Relaxed surfaces of LiNbO3 (R-3c)

Miller indices refer to the conventional cell with roughly a = 5.3 Å, c = 13.9 Å. A slab's termination, or an adsorbate's site, needn't be the most stable one. Unless it was free, the lattice is the bulk crystal's, which may come from another functional.

A (01-12) slab (4 Li, 4 Nb and 12 O atoms), relaxed in r2SCAN with the first 8 atoms held:
20
Lattice="5.1847 0 0 0 5.4571 0 0 0 22.2886" pbc="T T F"
O 1.611 1.596 9.723
O 0.981 4.325 9.723
Li 2.592 0.664 11.144
O 4.555 0.664 11.144
Li 0 3.392 11.144
O 3.222 3.392 11.144
O 0.981 2.46 12.565
O 1.611 5.189 12.565
O 1.737 3.18 7.356
Li 5.108 3.449 7.79
O 3.81 4.727 8.641
O 4.179 2.052 8.675
Nb 2.515 3.269 8.925
Nb 5.147 0.578 9.475
Nb 2.63 3.478 12.814
Nb 0.077 0.788 13.363
O 3.598 2.004 13.614
O 3.967 4.786 13.648
Li 2.669 0.607 14.499
O 0.856 0.876 14.933

A (01-12) slab (8 Li, 8 Nb and 24 O atoms), relaxed in r2SCAN with the first 16 atoms held:
40
Lattice="5.1845 5.4569 0 -5.1845 5.4569 0 0 0 22.2883" pbc="T T F"
O -0.981 4.059 8.475
O -1.611 6.787 8.475
O 3.573 6.787 8.475
O -0.981 9.516 8.475
Li 0 3.127 9.896
O 1.962 3.127 9.896
O -4.554 5.855 9.896
Li -2.592 5.855 9.896
O 0.63 5.855 9.896
Li 2.592 5.855 9.896
Li 0 8.584 9.896
O 1.962 8.584 9.896
O -0.981 2.195 11.316
O -1.611 4.923 11.316
O 3.573 4.923 11.316
O -0.981 7.652 11.316
O -1.739 2.911 6.108
O -1.741 8.372 6.107
Li 0.07 3.185 6.549
Li 0.07 8.64 6.544
O 1.01 1.787 7.433
O -3.808 4.465 7.389
O 1.377 4.466 7.391
O 1.008 7.243 7.43
Nb -2.525 3.001 7.674
Nb 2.66 3.002 7.674
Nb 0.031 0.309 8.229
Nb 0.03 5.766 8.229
Nb -2.623 3.217 11.563
Nb 2.559 3.218 11.563
Nb -0.067 0.525 12.118
Nb -0.067 5.985 12.117
O 1.584 1.738 12.362
O -3.969 4.516 12.402
O 1.215 4.516 12.399
O 1.584 7.195 12.362
Li -2.662 5.796 13.244
Li 2.52 5.796 13.246
O -0.852 6.068 13.683
O 4.331 6.066 13.683

A (01-12) slab with H2O added as an adsorbate (2 H, 8 Li, 8 Nb and 25 O atoms), relaxed in r2SCAN with the first 12 atoms held:
43
Lattice="5.1845 5.4569 0 -5.1845 5.4569 0 0 0 22.2883" pbc="T T F"
O -1.739 2.911 6.107
O -1.741 8.372 6.106
Li 0.07 3.185 6.548
Li 0.07 8.64 6.543
O 1.01 1.787 7.432
O -3.808 4.465 7.388
O 1.377 4.466 7.39
O 1.008 7.243 7.429
Nb -2.525 3.001 7.673
Nb 2.66 3.002 7.673
Nb 0.031 0.309 8.228
Nb 0.03 5.766 8.228
O -1.074 4.115 8.441
O -1.086 9.591 8.427
O -1.559 6.839 8.48
O 3.619 6.831 8.481
Li -0.15 2.938 9.783
Li -0.236 8.44 9.775
O 1.822 3.134 9.929
O -4.485 5.911 9.893
O 0.698 5.883 9.897
O 1.744 8.588 9.862
Li 2.701 5.954 9.977
Li -2.478 6.225 10.124
O -1.156 2.149 11.325
O 3.67 4.841 11.304
O -1.14 7.554 11.257
O -1.574 4.857 11.447
Nb -2.779 3.262 11.515
Nb 2.451 3.304 11.623
Nb -0.117 0.576 12.109
Nb -0.116 6.058 12.107
O 1.502 1.739 12.361
O -4.012 4.533 12.425
O 1.185 4.591 12.417
O 1.513 7.238 12.408
Li -2.679 5.781 13.184
Li 2.421 5.842 13.405
O 4.283 6.024 13.696
O -0.886 6.251 13.704
O -1.778 8.801 13.792
H -1.094 9.477 13.928
H -1.361 7.922 13.952

A (01-12) slab with H2O added as an adsorbate (2 H, 8 Li, 8 Nb and 25 O atoms), relaxed in r2SCAN with the first 12 atoms held:
43
Lattice="5.1845 5.4569 0 -5.1845 5.4569 0 0 0 22.2883" pbc="T T F"
O -1.739 2.911 6.107
O -1.741 8.372 6.106
Li 0.07 3.185 6.548
Li 0.07 8.64 6.543
O 1.01 1.787 7.432
O -3.808 4.465 7.388
O 1.377 4.466 7.39
O 1.008 7.243 7.429
Nb -2.525 3.001 7.673
Nb 2.66 3.002 7.673
Nb 0.031 0.309 8.228
Nb 0.03 5.766 8.228
O -1.049 4.096 8.433
O -1.575 6.775 8.41
O 3.6 6.791 8.459
O -1.108 9.598 8.455
Li 2.702 5.378 9.681
Li -0.071 2.953 9.812
O 1.762 8.644 9.843
O 1.907 3.173 9.93
O 0.702 5.805 9.932
O -4.467 5.897 9.881
Li -2.446 6.139 10.071
Li -0.232 8.852 10.071
O 3.759 4.755 11.236
O -1.111 7.472 11.191
O -1.105 2.164 11.339
Nb -2.751 3.255 11.491
O -1.532 4.839 11.457
Nb 2.567 3.121 11.672
Nb 0.078 5.948 12
Nb -0.194 0.559 12.094
O 1.513 1.664 12.33
O 1.469 7.223 12.317
O -4.003 4.484 12.388
O 1.212 4.517 12.447
Li -2.622 5.698 13.041
O -1.74 8.763 13.625
H -0.835 9.101 13.625
O 4.251 6.035 13.685
O -0.864 6.253 13.677
Li 2.634 5.049 13.843
H -1.14 7.196 13.861

A (01-12) slab with H2O added as an adsorbate (2 H, 8 Li, 8 Nb and 25 O atoms), relaxed in r2SCAN with the first 12 atoms held:
43
Lattice="5.1845 5.4569 0 -5.1845 5.4569 0 0 0 22.2883" pbc="T T F"
O -1.739 2.911 6.107
O -1.741 8.372 6.106
Li 0.07 3.185 6.548
Li 0.07 8.64 6.543
O 1.01 1.787 7.432
O -3.808 4.465 7.388
O 1.377 4.466 7.39
O 1.008 7.243 7.429
Nb -2.525 3.001 7.673
Nb 2.66 3.002 7.673
Nb 0.031 0.309 8.228
Nb 0.03 5.766 8.228
O -1.046 4.088 8.433
O -1.576 6.779 8.412
O 3.602 6.787 8.451
O -1.11 9.607 8.452
Li 2.708 5.378 9.66
Li -0.045 3.01 9.821
O 0.717 5.795 9.915
O -4.465 5.884 9.886
O 1.757 8.599 9.872
O 1.96 3.14 9.963
Li -2.529 6.38 10.104
Li -0.258 8.915 10.094
O 3.762 4.779 11.244
O -1.027 7.512 11.182
O -1.053 2.181 11.331
Nb -2.756 3.202 11.517
O -1.516 4.828 11.513
Nb 2.449 3.277 11.78
Nb -0.075 6.072 11.933
Nb -0.138 0.569 12.065
O -3.601 7.1 12.309
O -3.983 4.465 12.385
O 1.18 4.546 12.403
O 1.581 7.148 12.394
Li -2.627 5.683 13.125
Li 2.437 5.72 13.507
O -1.755 8.766 13.593
O 4.304 6.06 13.657
O -0.875 6.342 13.672
H -0.97 9.309 13.725
H -1.147 7.306 13.825

A (01-12) slab with NH3 added as an adsorbate (3 H, 8 Li, 1 N, 8 Nb and 24 O atoms), relaxed in r2SCAN with the first 12 atoms held:
44
Lattice="5.1845 5.4569 0 -5.1845 5.4569 0 0 0 22.2883" pbc="T T F"
O -1.739 2.911 6.107
O -1.741 8.372 6.106
Li 0.07 3.185 6.548
Li 0.07 8.64 6.543
O 1.01 1.787 7.432
O -3.808 4.465 7.388
O 1.377 4.466 7.39
O 1.008 7.243 7.429
Nb -2.525 3.001 7.673
Nb 2.66 3.002 7.673
Nb 0.031 0.309 8.228
Nb 0.03 5.766 8.228
O -1.067 4.114 8.434
O -1.079 9.586 8.433
O -1.553 6.847 8.49
O 3.613 6.82 8.468
Li -0.206 8.354 9.719
Li -0.116 2.956 9.784
O 1.759 8.596 9.839
O 1.854 3.139 9.921
O -4.493 5.924 9.897
O 0.698 5.893 9.892
Li 2.692 5.944 9.953
Li -2.499 6.236 10.11
O -1.135 2.207 11.327
O -1.108 7.617 11.3
O -1.607 4.918 11.417
O 3.613 4.934 11.38
Nb -2.762 3.278 11.493
Nb 2.5 3.312 11.621
Nb -0.074 0.609 12.13
Nb -0.101 6.041 12.128
O 1.529 1.755 12.36
O -4.018 4.545 12.421
O 1.158 4.579 12.403
O 1.515 7.252 12.369
Li -2.647 5.765 13.132
Li 2.541 5.845 13.124
O 4.33 6.149 13.711
O -0.868 6.157 13.72
N -1.892 8.834 13.928
H -1.38 7.961 14.079
H 3.909 4.145 14.191
H 2.505 3.373 14.568

A (01-12) slab with NH3 added as an adsorbate (3 H, 8 Li, 1 N, 8 Nb and 24 O atoms), relaxed in r2SCAN with the first 12 atoms held:
44
Lattice="5.1845 5.4569 0 -5.1845 5.4569 0 0 0 22.2883" pbc="T T F"
O -1.739 2.911 6.107
O -1.741 8.372 6.106
Li 0.07 3.185 6.548
Li 0.07 8.64 6.543
O 1.01 1.787 7.432
O -3.808 4.465 7.388
O 1.377 4.466 7.39
O 1.008 7.243 7.429
Nb -2.525 3.001 7.673
Nb 2.66 3.002 7.673
Nb 0.031 0.309 8.228
Nb 0.03 5.766 8.228
O -1.066 4.11 8.434
O 3.603 6.796 8.447
O -1.551 6.854 8.498
O -1.109 9.602 8.469
Li 2.698 5.52 9.711
Li -0.2 8.35 9.733
Li -0.103 2.996 9.825
O 1.759 8.606 9.831
O 1.871 3.19 9.929
O -4.489 5.936 9.892
O 0.709 5.869 9.883
Li -2.486 6.2 10.118
O -1.098 7.601 11.299
O -1.1 2.228 11.355
O -1.589 4.904 11.41
O 3.627 4.919 11.377
Nb -2.759 3.248 11.485
Nb 2.524 3.281 11.644
Nb -0.076 0.601 12.115
Nb -0.087 6.005 12.133
O 1.55 1.739 12.359
O -4.004 4.539 12.397
O 1.18 4.566 12.426
O 1.513 7.246 12.371
Li -2.637 5.738 13.122
Li 2.554 5.842 13.098
O -0.86 6.133 13.721
O 4.343 6.129 13.703
N -1.852 8.814 13.932
H -1.348 7.936 14.082
H -1.224 9.58 14.174
H 2.557 3.37 14.586

A (01-12) slab (4 Li, 4 Nb and 12 O atoms), relaxed in r2SCAN with the first 8 atoms held:
20
Lattice="5.1845 0 0 0 5.4569 0 0 0 22.2883" pbc="T T F"
O 3.573 1.33 8.473
O 4.204 4.059 8.473
O 0.63 0.398 9.894
Li 2.592 0.398 9.894
Li 0 3.127 9.894
O 1.962 3.127 9.894
O 4.204 2.195 11.314
O 3.573 4.923 11.314
O 3.441 2.913 6.106
Li 0.068 3.186 6.541
O 1.005 1.79 7.425
O 1.379 4.47 7.387
Nb 2.656 2.997 7.672
Nb 0.032 0.305 8.227
Nb 2.56 3.22 11.561
Nb 5.121 0.529 12.115
O 1.588 1.734 12.36
O 1.214 4.512 12.4
Li 2.526 0.337 13.244
O 4.336 0.612 13.681
